Relaxed structures from a DFT study of the reaction SnH2* → SnH* + H* (decomposition of an adsorbed fragment; the group's H moves to a surface Si atom that is two bonds from its site) bridging the two atoms of one dimer (Si and Si) on otherwise clean Si(001)-2×1

They can include metastable forms and reference structures, such as a clean host or a free molecule. Learned potentials proposed many of the starting structures, and made any amorphous part.

A slab (H34Si112Sn), relaxed in r2SCAN+rVV10 with the first 64 atoms held:
147
Lattice="15.3748 0 0 0 15.3748 0 0 0 25" pbc="T T F"
H 1.922 0.789 6
H 5.766 0.789 6
H 9.609 0.789 6
H 13.453 0.789 6
H 1.922 3.055 6
H 5.766 3.055 6
H 9.609 3.055 6
H 13.453 3.055 6
H 1.922 4.633 6
H 5.766 4.633 6
H 9.609 4.633 6
H 13.453 4.633 6
H 1.922 6.899 6
H 5.766 6.899 6
H 9.609 6.899 6
H 13.453 6.899 6
H 1.922 8.476 6
H 5.766 8.476 6
H 9.609 8.476 6
H 13.453 8.476 6
H 1.922 10.742 6
H 5.766 10.742 6
H 9.609 10.742 6
H 13.453 10.742 6
H 1.922 12.32 6
H 5.766 12.32 6
H 9.609 12.32 6
H 13.453 12.32 6
H 1.922 14.586 6
H 5.766 14.586 6
H 9.609 14.586 6
H 13.453 14.586 6
Si 1.922 1.922 6.968
Si 5.766 1.922 6.968
Si 9.609 1.922 6.968
Si 13.453 1.922 6.968
Si 1.922 5.766 6.968
Si 5.766 5.766 6.968
Si 9.609 5.766 6.968
Si 13.453 5.766 6.968
Si 1.922 9.609 6.968
Si 5.766 9.609 6.968
Si 9.609 9.609 6.968
Si 13.453 9.609 6.968
Si 1.922 13.453 6.968
Si 5.766 13.453 6.968
Si 9.609 13.453 6.968
Si 13.453 13.453 6.968
Si 0 1.922 8.327
Si 3.844 1.922 8.327
Si 7.687 1.922 8.327
Si 11.531 1.922 8.327
Si 0 5.766 8.327
Si 3.844 5.766 8.327
Si 7.687 5.766 8.327
Si 11.531 5.766 8.327
Si 0 9.609 8.327
Si 3.844 9.609 8.327
Si 7.687 9.609 8.327
Si 11.531 9.609 8.327
Si 0 13.453 8.327
Si 3.844 13.453 8.327
Si 7.687 13.453 8.327
Si 11.531 13.453 8.327
Si 3.861 0 9.686
Si 7.624 0 9.682
Si 11.547 0 9.686
Si 15.311 0 9.682
Si 3.903 3.841 9.678
Si 7.672 3.841 9.683
Si 11.591 3.843 9.685
Si 15.356 3.842 9.684
Si 3.861 7.687 9.687
Si 7.635 7.687 9.685
Si 11.552 7.687 9.686
Si 15.309 7.687 9.684
Si 3.903 11.533 9.678
Si 7.672 11.533 9.683
Si 11.59 11.532 9.685
Si 15.356 11.532 9.684
Si 1.891 0 10.941
Si 9.577 0 10.942
Si 1.951 3.843 10.939
Si 9.634 3.845 10.948
Si 1.89 7.687 10.94
Si 1.951 11.532 10.939
Si 9.634 11.53 10.948
Si 9.588 7.687 10.95
Si 5.739 0 11.143
Si 13.426 0 11.141
Si 5.79 3.835 11.129
Si 13.481 3.842 11.141
Si 5.745 7.687 11.138
Si 13.426 7.687 11.149
Si 5.79 11.539 11.129
Si 13.481 11.533 11.141
Si 1.926 1.922 12.267
Si 9.611 1.92 12.27
Si 1.922 5.764 12.266
Si 9.64 5.764 12.271
Si 1.922 9.61 12.266
Si 9.641 9.61 12.27
Si 1.926 13.453 12.268
Si 9.611 13.455 12.271
Si 5.751 5.754 12.532
Si 5.75 9.62 12.533
Si 5.768 1.922 12.551
Si 13.457 1.92 12.551
Si 13.451 5.756 12.553
Si 13.451 9.618 12.553
Si 5.769 13.452 12.551
Si 13.458 13.455 12.55
Si 0.112 1.813 13.804
Si 7.795 1.801 13.81
Si 3.741 2.031 13.803
Si 11.43 2.018 13.805
Si 3.735 5.654 13.802
Si 11.419 5.671 13.796
Si 7.787 5.778 13.762
Si 0.106 5.87 13.8
Si 0.106 9.503 13.801
Si 7.787 9.596 13.761
Si 3.735 9.722 13.802
Si 11.42 9.704 13.795
Si 3.741 13.344 13.804
Si 11.431 13.358 13.805
Si 0.112 13.56 13.804
Si 7.795 13.573 13.81
Si 2.864 0 14.539
Si 10.528 0.001 14.54
Si 0.995 3.844 14.536
Si 8.726 3.798 14.544
Si 2.858 7.688 14.533
Si 0.996 11.53 14.536
Si 8.726 11.576 14.544
Si 8.458 7.687 14.947
Si 10.878 7.688 14.88
Si 10.94 3.843 15.248
Si 10.941 11.533 15.246
Si 0.64 -0.001 15.261
Si 8.303 0 15.278
Si 3.219 3.843 15.266
Si 0.634 7.686 15.255
Si 3.22 11.533 15.267
Sn 9.738 7.687 17.191
H 9.66 6.272 18.142
H 9.657 9.102 18.141

A slab (H36Si112Sn), relaxed in r2SCAN+rVV10 with the first 64 atoms held:
149
Lattice="15.3748 0 0 0 15.3748 0 0 0 25" pbc="T T F"
H 1.922 0.789 6
H 5.766 0.789 6
H 9.609 0.789 6
H 13.453 0.789 6
H 1.922 3.055 6
H 5.766 3.055 6
H 9.609 3.055 6
H 13.453 3.055 6
H 1.922 4.633 6
H 5.766 4.633 6
H 9.609 4.633 6
H 13.453 4.633 6
H 1.922 6.899 6
H 5.766 6.899 6
H 9.609 6.899 6
H 13.453 6.899 6
H 1.922 8.476 6
H 5.766 8.476 6
H 9.609 8.476 6
H 13.453 8.476 6
H 1.922 10.742 6
H 5.766 10.742 6
H 9.609 10.742 6
H 13.453 10.742 6
H 1.922 12.32 6
H 5.766 12.32 6
H 9.609 12.32 6
H 13.453 12.32 6
H 1.922 14.586 6
H 5.766 14.586 6
H 9.609 14.586 6
H 13.453 14.586 6
Si 1.922 1.922 6.968
Si 5.766 1.922 6.968
Si 9.609 1.922 6.968
Si 13.453 1.922 6.968
Si 1.922 5.766 6.968
Si 5.766 5.766 6.968
Si 9.609 5.766 6.968
Si 13.453 5.766 6.968
Si 1.922 9.609 6.968
Si 5.766 9.609 6.968
Si 9.609 9.609 6.968
Si 13.453 9.609 6.968
Si 1.922 13.453 6.968
Si 5.766 13.453 6.968
Si 9.609 13.453 6.968
Si 13.453 13.453 6.968
Si 0 1.922 8.327
Si 3.844 1.922 8.327
Si 7.687 1.922 8.327
Si 11.531 1.922 8.327
Si 0 5.766 8.327
Si 3.844 5.766 8.327
Si 7.687 5.766 8.327
Si 11.531 5.766 8.327
Si 0 9.609 8.327
Si 3.844 9.609 8.327
Si 7.687 9.609 8.327
Si 11.531 9.609 8.327
Si 0 13.453 8.327
Si 3.844 13.453 8.327
Si 7.687 13.453 8.327
Si 11.531 13.453 8.327
Si 3.866 0 9.687
Si 7.631 0.001 9.688
Si 11.546 -0.001 9.686
Si 3.902 3.841 9.677
Si 7.661 3.842 9.678
Si 11.585 3.844 9.681
Si 15.357 3.843 9.683
Si 3.865 7.687 9.687
Si 7.641 7.686 9.691
Si 11.55 7.688 9.687
Si 15.313 7.689 9.681
Si 3.902 11.534 9.677
Si 7.671 11.534 9.684
Si 11.588 11.531 9.686
Si 15.354 11.532 9.686
Si 15.316 15.373 9.678
Si 1.894 -0.001 10.939
Si 1.951 3.843 10.939
Si 9.625 3.85 10.933
Si 1.893 7.688 10.939
Si 1.951 11.532 10.939
Si 9.585 0.005 10.958
Si 9.594 7.679 10.965
Si 9.633 11.529 10.951
Si 5.743 0.003 11.147
Si 5.784 3.835 11.132
Si 13.477 3.843 11.132
Si 5.747 7.685 11.141
Si 13.429 7.693 11.141
Si 5.788 11.541 11.129
Si 13.477 11.53 11.143
Si 13.429 15.366 11.132
Si 1.924 1.921 12.266
Si 9.578 1.938 12.259
Si 1.922 5.766 12.265
Si 9.61 5.751 12.274
Si 1.92 9.61 12.266
Si 9.638 9.611 12.275
Si 1.922 13.453 12.266
Si 9.611 13.452 12.284
Si 13.468 1.914 12.529
Si 5.758 5.754 12.537
Si 13.462 5.762 12.537
Si 5.747 9.623 12.53
Si 5.775 1.923 12.558
Si 13.447 9.615 12.557
Si 5.766 13.453 12.553
Si 13.453 13.453 12.553
Si 0.108 1.809 13.801
Si 7.813 1.868 13.802
Si 3.74 2.029 13.799
Si 11.427 1.951 13.75
Si 3.738 5.655 13.798
Si 7.794 5.735 13.764
Si 11.426 5.733 13.765
Si 0.107 5.873 13.798
Si 0.104 9.502 13.801
Si 7.779 9.605 13.763
Si 3.733 9.722 13.802
Si 11.414 9.701 13.802
Si 3.736 13.347 13.804
Si 11.431 13.339 13.823
Si 0.108 13.558 13.803
Si 7.789 13.569 13.821
Si 2.853 0.002 14.536
Si 0.988 3.843 14.532
Si 2.857 7.687 14.531
Si 0.992 11.528 14.537
Si 10.495 15.342 14.539
Si 8.725 11.575 14.558
Si 8.42 7.675 14.925
Si 10.844 7.701 14.896
Si 8.38 3.819 14.999
Si 10.785 3.835 15.009
Si 8.283 0.028 15.243
Si 3.21 3.842 15.257
Si 0.633 7.687 15.258
Si 3.215 11.533 15.265
Si 10.942 11.52 15.265
Si 0.628 15.372 15.263
H 7.859 3.841 16.398
H 11.349 3.814 16.39
Sn 9.663 7.661 17.184
H 9.631 6.207 18.082
H 9.616 9.041 18.184

A slab (H34Si112Sn), relaxed in r2SCAN+rVV10 with the first 64 atoms held:
147
Lattice="15.3748 0 0 0 15.3748 0 0 0 25" pbc="T T F"
H 1.922 0.789 6
H 5.766 0.789 6
H 9.609 0.789 6
H 13.453 0.789 6
H 1.922 3.055 6
H 5.766 3.055 6
H 9.609 3.055 6
H 13.453 3.055 6
H 1.922 4.633 6
H 5.766 4.633 6
H 9.609 4.633 6
H 13.453 4.633 6
H 1.922 6.899 6
H 5.766 6.899 6
H 9.609 6.899 6
H 13.453 6.899 6
H 1.922 8.476 6
H 5.766 8.476 6
H 9.609 8.476 6
H 13.453 8.476 6
H 1.922 10.742 6
H 5.766 10.742 6
H 9.609 10.742 6
H 13.453 10.742 6
H 1.922 12.32 6
H 5.766 12.32 6
H 9.609 12.32 6
H 13.453 12.32 6
H 1.922 14.586 6
H 5.766 14.586 6
H 9.609 14.586 6
H 13.453 14.586 6
Si 1.922 1.922 6.968
Si 5.766 1.922 6.968
Si 9.609 1.922 6.968
Si 13.453 1.922 6.968
Si 1.922 5.766 6.968
Si 5.766 5.766 6.968
Si 9.609 5.766 6.968
Si 13.453 5.766 6.968
Si 1.922 9.609 6.968
Si 5.766 9.609 6.968
Si 9.609 9.609 6.968
Si 13.453 9.609 6.968
Si 1.922 13.453 6.968
Si 5.766 13.453 6.968
Si 9.609 13.453 6.968
Si 13.453 13.453 6.968
Si 0 1.922 8.327
Si 3.844 1.922 8.327
Si 7.687 1.922 8.327
Si 11.531 1.922 8.327
Si 0 5.766 8.327
Si 3.844 5.766 8.327
Si 7.687 5.766 8.327
Si 11.531 5.766 8.327
Si 0 9.609 8.327
Si 3.844 9.609 8.327
Si 7.687 9.609 8.327
Si 11.531 9.609 8.327
Si 0 13.453 8.327
Si 3.844 13.453 8.327
Si 7.687 13.453 8.327
Si 11.531 13.453 8.327
Si 3.867 0 9.688
Si 7.632 0.002 9.688
Si 11.548 0 9.684
Si 3.901 3.841 9.677
Si 7.662 3.844 9.682
Si 11.579 3.846 9.687
Si 15.356 3.843 9.681
Si 3.862 7.688 9.683
Si 7.64 7.686 9.69
Si 11.55 7.689 9.686
Si 15.314 7.689 9.678
Si 3.903 11.534 9.676
Si 7.675 11.53 9.69
Si 11.586 11.528 9.689
Si 15.355 11.532 9.684
Si 15.317 15.373 9.675
Si 1.894 -0.001 10.937
Si 1.949 3.843 10.938
Si 1.892 7.689 10.938
Si 1.951 11.532 10.938
Si 9.587 0.005 10.954
Si 9.619 3.852 10.95
Si 9.593 7.684 10.964
Si 9.636 11.52 10.968
Si 5.744 0.002 11.148
Si 5.781 3.833 11.132
Si 13.476 3.844 11.13
Si 5.742 7.688 11.133
Si 13.433 7.695 11.134
Si 5.787 11.544 11.129
Si 13.479 11.53 11.14
Si 13.433 15.366 11.126
Si 1.922 1.921 12.264
Si 9.582 1.935 12.27
Si 1.92 5.766 12.263
Si 9.611 5.765 12.286
Si 1.919 9.61 12.264
Si 9.637 9.59 12.307
Si 1.92 13.453 12.265
Si 9.61 13.455 12.28
Si 13.471 1.913 12.522
Si 5.746 5.758 12.524
Si 13.464 5.767 12.528
Si 5.741 9.623 12.522
Si 13.456 13.454 12.544
Si 5.771 1.921 12.559
Si 13.451 9.614 12.551
Si 5.767 13.453 12.556
Si 0.107 1.81 13.797
Si 7.804 1.855 13.808
Si 3.735 2.029 13.8
Si 11.441 1.955 13.752
Si 3.733 5.656 13.796
Si 7.766 5.769 13.764
Si 11.44 5.761 13.767
Si 0.105 5.875 13.795
Si 0.105 9.502 13.797
Si 7.754 9.581 13.778
Si 3.731 9.724 13.8
Si 11.438 9.665 13.825
Si 3.733 13.348 13.802
Si 11.436 13.337 13.809
Si 0.105 13.559 13.8
Si 7.795 13.561 13.817
Si 2.842 0.002 14.533
Si 0.984 3.843 14.529
Si 2.854 7.689 14.53
Si 0.988 11.53 14.536
Si 10.513 15.342 14.533
Si 8.713 11.554 14.554
Si 8.411 3.835 14.91
Si 10.8 3.852 14.993
Si 8.351 7.672 14.989
Si 10.901 7.69 14.973
Si 8.303 0.015 15.244
Si 10.93 11.514 15.238
Si 3.207 3.843 15.256
Si 0.63 7.688 15.254
Si 3.212 11.535 15.263
Si 0.619 15.373 15.263
H 11.336 3.824 16.383
Sn 9.632 7.601 17.278
H 9.624 9.374 17.306

A slab (H34Si112Sn), relaxed in r2SCAN+rVV10 with the first 64 atoms held:
147
Lattice="15.3748 0 0 0 15.3748 0 0 0 25" pbc="T T F"
H 1.922 0.789 6
H 5.766 0.789 6
H 9.609 0.789 6
H 13.453 0.789 6
H 1.922 3.055 6
H 5.766 3.055 6
H 9.609 3.055 6
H 13.453 3.055 6
H 1.922 4.633 6
H 5.766 4.633 6
H 9.609 4.633 6
H 13.453 4.633 6
H 1.922 6.899 6
H 5.766 6.899 6
H 9.609 6.899 6
H 13.453 6.899 6
H 1.922 8.476 6
H 5.766 8.476 6
H 9.609 8.476 6
H 13.453 8.476 6
H 1.922 10.742 6
H 5.766 10.742 6
H 9.609 10.742 6
H 13.453 10.742 6
H 1.922 12.32 6
H 5.766 12.32 6
H 9.609 12.32 6
H 13.453 12.32 6
H 1.922 14.586 6
H 5.766 14.586 6
H 9.609 14.586 6
H 13.453 14.586 6
Si 1.922 1.922 6.968
Si 5.766 1.922 6.968
Si 9.609 1.922 6.968
Si 13.453 1.922 6.968
Si 1.922 5.766 6.968
Si 5.766 5.766 6.968
Si 9.609 5.766 6.968
Si 13.453 5.766 6.968
Si 1.922 9.609 6.968
Si 5.766 9.609 6.968
Si 9.609 9.609 6.968
Si 13.453 9.609 6.968
Si 1.922 13.453 6.968
Si 5.766 13.453 6.968
Si 9.609 13.453 6.968
Si 13.453 13.453 6.968
Si 0 1.922 8.327
Si 3.844 1.922 8.327
Si 7.687 1.922 8.327
Si 11.531 1.922 8.327
Si 0 5.766 8.327
Si 3.844 5.766 8.327
Si 7.687 5.766 8.327
Si 11.531 5.766 8.327
Si 0 9.609 8.327
Si 3.844 9.609 8.327
Si 7.687 9.609 8.327
Si 11.531 9.609 8.327
Si 0 13.453 8.327
Si 3.844 13.453 8.327
Si 7.687 13.453 8.327
Si 11.531 13.453 8.327
Si 3.863 0.001 9.683
Si 11.547 -0.001 9.684
Si 15.318 0.002 9.675
Si 3.902 3.842 9.68
Si 7.667 3.842 9.683
Si 11.585 3.845 9.688
Si 15.352 3.842 9.688
Si 3.867 7.686 9.684
Si 7.649 7.695 9.701
Si 11.548 7.69 9.693
Si 15.319 7.684 9.677
Si 3.902 11.533 9.676
Si 7.664 11.531 9.68
Si 11.583 11.53 9.681
Si 15.359 11.531 9.681
Si 7.627 15.372 9.684
Si 1.893 0.002 10.938
Si 9.584 0.005 10.95
Si 1.949 3.843 10.94
Si 9.627 3.86 10.949
Si 1.896 7.683 10.937
Si 1.951 11.53 10.939
Si 9.628 11.525 10.941
Si 9.604 7.705 10.992
Si 5.737 0.003 11.14
Si 13.432 0.008 11.126
Si 5.787 3.841 11.134
Si 13.474 3.842 11.145
Si 5.745 7.684 11.139
Si 13.437 7.665 11.131
Si 5.782 11.535 11.132
Si 13.476 11.524 11.127
Si 1.921 1.921 12.267
Si 9.602 1.931 12.273
Si 1.919 5.764 12.269
Si 9.63 5.77 12.297
Si 1.924 9.606 12.262
Si 9.593 9.651 12.328
Si 9.552 13.442 12.257
Si 1.921 13.454 12.262
Si 5.763 1.925 12.55
Si 5.762 5.757 12.542
Si 5.752 9.611 12.533
Si 13.486 9.596 12.518
Si 5.755 13.457 12.542
Si 13.485 13.455 12.515
Si 13.452 1.915 12.551
Si 13.439 5.754 12.562
Si 11.45 13.429 13.74
Si 0.106 1.811 13.803
Si 7.79 1.824 13.807
Si 3.736 2.03 13.804
Si 11.423 2.022 13.808
Si 3.737 5.656 13.8
Si 11.409 5.688 13.816
Si 7.782 5.827 13.804
Si 0.1 5.869 13.8
Si 0.115 9.488 13.8
Si 11.496 9.501 13.803
Si 7.757 9.58 13.798
Si 3.735 9.713 13.795
Si 3.733 13.349 13.796
Si 7.777 13.518 13.793
Si 0.113 13.563 13.803
Si 2.852 0.002 14.538
Si 10.465 0.018 14.526
Si 0.989 3.842 14.536
Si 2.852 7.684 14.534
Si 0.985 11.524 14.53
Si 8.711 3.833 14.557
Si 10.65 11.464 14.674
Si 10.869 7.631 15.017
Si 8.284 11.542 14.968
Si 8.368 7.711 15.076
Si 10.928 3.843 15.248
Si 3.208 11.53 15.249
Si 8.256 15.355 15.239
Si 0.626 0 15.267
Si 3.212 3.844 15.261
Si 0.628 7.678 15.265
H 7.923 11.566 16.413
Sn 9.675 7.949 17.367
H 9.622 6.183 17.537

A slab (H34Si112Sn), relaxed in r2SCAN+rVV10 with the first 64 atoms held:
147
Lattice="15.3748 0 0 0 15.3748 0 0 0 25" pbc="T T F"
H 1.922 0.789 6
H 5.766 0.789 6
H 9.609 0.789 6
H 13.453 0.789 6
H 1.922 3.055 6
H 5.766 3.055 6
H 9.609 3.055 6
H 13.453 3.055 6
H 1.922 4.633 6
H 5.766 4.633 6
H 9.609 4.633 6
H 13.453 4.633 6
H 1.922 6.899 6
H 5.766 6.899 6
H 9.609 6.899 6
H 13.453 6.899 6
H 1.922 8.476 6
H 5.766 8.476 6
H 9.609 8.476 6
H 13.453 8.476 6
H 1.922 10.742 6
H 5.766 10.742 6
H 9.609 10.742 6
H 13.453 10.742 6
H 1.922 12.32 6
H 5.766 12.32 6
H 9.609 12.32 6
H 13.453 12.32 6
H 1.922 14.586 6
H 5.766 14.586 6
H 9.609 14.586 6
H 13.453 14.586 6
Si 1.922 1.922 6.968
Si 5.766 1.922 6.968
Si 9.609 1.922 6.968
Si 13.453 1.922 6.968
Si 1.922 5.766 6.968
Si 5.766 5.766 6.968
Si 9.609 5.766 6.968
Si 13.453 5.766 6.968
Si 1.922 9.609 6.968
Si 5.766 9.609 6.968
Si 9.609 9.609 6.968
Si 13.453 9.609 6.968
Si 1.922 13.453 6.968
Si 5.766 13.453 6.968
Si 9.609 13.453 6.968
Si 13.453 13.453 6.968
Si 0 1.922 8.327
Si 3.844 1.922 8.327
Si 7.687 1.922 8.327
Si 11.531 1.922 8.327
Si 0 5.766 8.327
Si 3.844 5.766 8.327
Si 7.687 5.766 8.327
Si 11.531 5.766 8.327
Si 0 9.609 8.327
Si 3.844 9.609 8.327
Si 7.687 9.609 8.327
Si 11.531 9.609 8.327
Si 0 13.453 8.327
Si 3.844 13.453 8.327
Si 7.687 13.453 8.327
Si 11.531 13.453 8.327
Si 3.863 -0.001 9.683
Si 7.627 0.003 9.684
Si 11.546 0.001 9.684
Si 15.317 -0.001 9.675
Si 3.903 3.842 9.676
Si 7.664 3.844 9.68
Si 11.584 3.844 9.681
Si 15.359 3.844 9.681
Si 3.867 7.689 9.685
Si 7.649 7.679 9.701
Si 11.548 7.685 9.693
Si 15.319 7.691 9.677
Si 3.903 11.532 9.679
Si 7.667 11.533 9.683
Si 11.585 11.53 9.687
Si 15.353 11.533 9.687
Si 1.951 3.844 10.939
Si 9.629 3.846 10.942
Si 1.896 7.692 10.938
Si 1.95 11.532 10.94
Si 9.627 11.513 10.948
Si 1.893 15.372 10.938
Si 9.604 7.666 10.993
Si 9.583 15.367 10.95
Si 5.783 3.84 11.132
Si 13.476 3.851 11.127
Si 5.745 7.691 11.139
Si 13.437 7.71 11.132
Si 5.788 11.534 11.134
Si 13.475 11.534 11.144
Si 5.737 15.372 11.14
Si 13.432 15.367 11.126
Si 1.92 1.92 12.262
Si 9.553 1.93 12.258
Si 9.593 5.72 12.329
Si 1.924 5.768 12.262
Si 1.919 9.611 12.269
Si 9.633 9.603 12.294
Si 9.604 13.442 12.276
Si 1.921 13.453 12.268
Si 5.756 1.918 12.542
Si 13.485 1.921 12.515
Si 5.752 5.764 12.533
Si 13.484 5.779 12.518
Si 5.763 9.618 12.543
Si 5.764 13.45 12.55
Si 13.452 13.46 12.55
Si 13.438 9.622 12.562
Si 11.452 1.951 13.74
Si 0.113 1.811 13.803
Si 7.778 1.856 13.793
Si 3.732 2.029 13.796
Si 3.735 5.663 13.795
Si 7.756 5.795 13.8
Si 0.114 5.885 13.798
Si 11.495 5.877 13.806
Si 0.1 9.507 13.8
Si 7.785 9.548 13.801
Si 3.738 9.723 13.801
Si 11.409 9.691 13.815
Si 3.737 13.347 13.804
Si 11.425 13.354 13.808
Si 0.105 13.562 13.803
Si 7.789 13.551 13.808
Si 2.85 0.001 14.537
Si 0.986 3.849 14.53
Si 2.854 7.694 14.533
Si 0.99 11.532 14.537
Si 10.471 15.36 14.525
Si 8.713 11.543 14.556
Si 10.65 3.914 14.678
Si 8.284 3.833 14.97
Si 10.87 7.748 15.019
Si 8.369 7.665 15.075
Si 8.261 0.019 15.236
Si 3.209 3.846 15.249
Si 0.625 -0.001 15.267
Si 0.63 7.696 15.261
Si 3.214 11.534 15.262
Si 10.93 11.534 15.251
H 7.922 3.808 16.415
Sn 9.672 7.441 17.368
H 9.614 9.21 17.514

A slab (H34Si112Sn), relaxed in r2SCAN+rVV10 with the first 64 atoms held:
147
Lattice="15.3748 0 0 0 15.3748 0 0 0 25" pbc="T T F"
H 1.922 0.789 6
H 5.766 0.789 6
H 9.609 0.789 6
H 13.453 0.789 6
H 1.922 3.055 6
H 5.766 3.055 6
H 9.609 3.055 6
H 13.453 3.055 6
H 1.922 4.633 6
H 5.766 4.633 6
H 9.609 4.633 6
H 13.453 4.633 6
H 1.922 6.899 6
H 5.766 6.899 6
H 9.609 6.899 6
H 13.453 6.899 6
H 1.922 8.476 6
H 5.766 8.476 6
H 9.609 8.476 6
H 13.453 8.476 6
H 1.922 10.742 6
H 5.766 10.742 6
H 9.609 10.742 6
H 13.453 10.742 6
H 1.922 12.32 6
H 5.766 12.32 6
H 9.609 12.32 6
H 13.453 12.32 6
H 1.922 14.586 6
H 5.766 14.586 6
H 9.609 14.586 6
H 13.453 14.586 6
Si 1.922 1.922 6.968
Si 5.766 1.922 6.968
Si 9.609 1.922 6.968
Si 13.453 1.922 6.968
Si 1.922 5.766 6.968
Si 5.766 5.766 6.968
Si 9.609 5.766 6.968
Si 13.453 5.766 6.968
Si 1.922 9.609 6.968
Si 5.766 9.609 6.968
Si 9.609 9.609 6.968
Si 13.453 9.609 6.968
Si 1.922 13.453 6.968
Si 5.766 13.453 6.968
Si 9.609 13.453 6.968
Si 13.453 13.453 6.968
Si 0 1.922 8.327
Si 3.844 1.922 8.327
Si 7.687 1.922 8.327
Si 11.531 1.922 8.327
Si 0 5.766 8.327
Si 3.844 5.766 8.327
Si 7.687 5.766 8.327
Si 11.531 5.766 8.327
Si 0 9.609 8.327
Si 3.844 9.609 8.327
Si 7.687 9.609 8.327
Si 11.531 9.609 8.327
Si 0 13.453 8.327
Si 3.844 13.453 8.327
Si 7.687 13.453 8.327
Si 11.531 13.453 8.327
Si 3.862 0.001 9.682
Si 11.547 -0.001 9.684
Si 15.318 0.002 9.676
Si 3.903 3.842 9.679
Si 7.668 3.842 9.683
Si 11.585 3.845 9.688
Si 15.353 3.842 9.688
Si 3.867 7.686 9.684
Si 7.65 7.696 9.702
Si 11.549 7.69 9.693
Si 15.319 7.684 9.677
Si 3.902 11.532 9.676
Si 7.664 11.53 9.68
Si 11.584 11.53 9.681
Si 15.359 11.53 9.681
Si 7.628 15.372 9.684
Si 1.894 0.002 10.938
Si 1.95 3.843 10.94
Si 9.627 3.861 10.949
Si 1.896 7.683 10.938
Si 1.951 11.531 10.939
Si 9.628 11.527 10.94
Si 9.584 0.007 10.95
Si 9.605 7.708 10.994
Si 5.737 0.002 11.139
Si 13.432 0.009 11.126
Si 5.787 3.841 11.133
Si 13.475 3.842 11.145
Si 5.745 7.684 11.139
Si 13.438 7.664 11.132
Si 5.782 11.534 11.131
Si 13.476 11.524 11.127
Si 1.923 1.921 12.267
Si 9.603 1.932 12.276
Si 1.92 5.764 12.27
Si 9.631 5.771 12.295
Si 1.924 9.607 12.262
Si 9.592 9.655 12.33
Si 9.552 13.444 12.257
Si 1.922 13.455 12.262
Si 5.763 1.925 12.548
Si 5.762 5.756 12.54
Si 5.752 9.61 12.534
Si 13.485 9.595 12.519
Si 5.755 13.456 12.54
Si 13.486 13.455 12.514
Si 13.451 1.915 12.552
Si 13.437 5.753 12.564
Si 11.452 13.43 13.738
Si 0.107 1.812 13.801
Si 7.787 1.824 13.806
Si 3.738 2.028 13.805
Si 11.424 2.023 13.81
Si 3.739 5.654 13.8
Si 11.407 5.688 13.817
Si 7.783 5.826 13.801
Si 0.1 5.868 13.8
Si 0.115 9.488 13.8
Si 11.497 9.496 13.807
Si 7.756 9.576 13.801
Si 3.735 9.713 13.795
Si 3.734 13.347 13.798
Si 7.776 13.517 13.791
Si 0.114 13.561 13.802
Si 2.852 0 14.537
Si 10.464 0.018 14.524
Si 0.99 3.843 14.536
Si 2.855 7.682 14.534
Si 0.986 11.523 14.53
Si 8.708 3.831 14.558
Si 10.645 11.463 14.659
Si 10.865 7.628 15.024
Si 8.282 11.54 14.969
Si 8.367 7.706 15.078
Si 8.255 15.354 15.235
Si 0.627 0 15.265
Si 3.215 3.842 15.261
Si 10.925 3.843 15.251
Si 0.63 7.677 15.264
Si 3.209 11.529 15.251
H 7.928 11.567 16.416
Sn 9.664 7.914 17.378
H 9.616 6.141 17.477
